Relaxed point defects in NbC (Fm-3m)

Each is one defect in a periodic cell, named by the atoms that it adds and removes. Nearby atoms may have rearranged, and its site needn't be the most stable one. Unless it was free, the lattice is the bulk crystal's, which may come from another functional.

Fe in place of one Nb atom (C27FeNb26, net moment 3.3 μB), relaxed in r2SCAN:
54
Lattice="6.7226 0 -6.7226 -6.7226 -6.7226 0 0 6.7226 -6.7226" pbc="T T T"
Nb -2.205 0.003 -11.234
C 0.005 0.003 -11.198
Nb 0.005 2.212 -11.234
C 2.251 2.249 -11.197
C 4.481 4.479 -11.198
C 0.005 -2.247 -8.971
C -2.245 0.003 -8.971
C 2.254 0.003 -8.971
C 4.481 2.248 -8.967
C 0.005 2.252 -8.971
C 2.25 4.479 -8.967
Nb -2.217 -2.219 -8.942
Nb 2.226 -2.219 -8.942
Nb -4.508 0.003 -8.931
Nb 0.005 0.003 -8.918
Nb -2.217 2.224 -8.942
Nb 2.226 2.224 -8.942
Nb 0.005 4.516 -8.93
Nb -2.205 -4.51 -6.721
C 0.005 -4.475 -6.721
Nb -4.508 -2.207 -6.721
C -2.245 -2.247 -6.721
Nb 0.005 -2.194 -6.721
C 2.254 -2.247 -6.721
Fe -6.718 0.002 -6.721
C -4.473 0.003 -6.721
Nb -2.193 0.003 -6.721
C 0.004 0.003 -6.721
Nb 2.202 0.002 -6.721
C 4.481 0.003 -6.721
Nb -4.508 2.212 -6.721
Nb 0.005 2.2 -6.721
C -2.245 2.252 -6.721
C 2.254 2.252 -6.721
Nb -2.205 4.516 -6.721
C 0.005 4.479 -6.721
C -2.241 -4.474 -4.475
Nb -6.718 -2.207 -4.511
C -4.472 -2.243 -4.475
Nb -2.217 -2.219 -4.5
C 0.005 -2.247 -4.471
Nb 2.226 -2.219 -4.5
Nb -4.508 0.003 -4.511
C -2.245 0.003 -4.471
Nb 0.005 0.003 -4.524
C 2.254 0.003 -4.471
Nb -2.217 2.224 -4.5
Nb 2.226 2.224 -4.5
C 0.005 2.252 -4.471
Nb -6.718 -4.51 -2.208
C -4.472 -4.474 -2.244
C -2.241 -2.243 -2.244
Nb -2.205 0.003 -2.208
C 0.005 0.003 -2.244
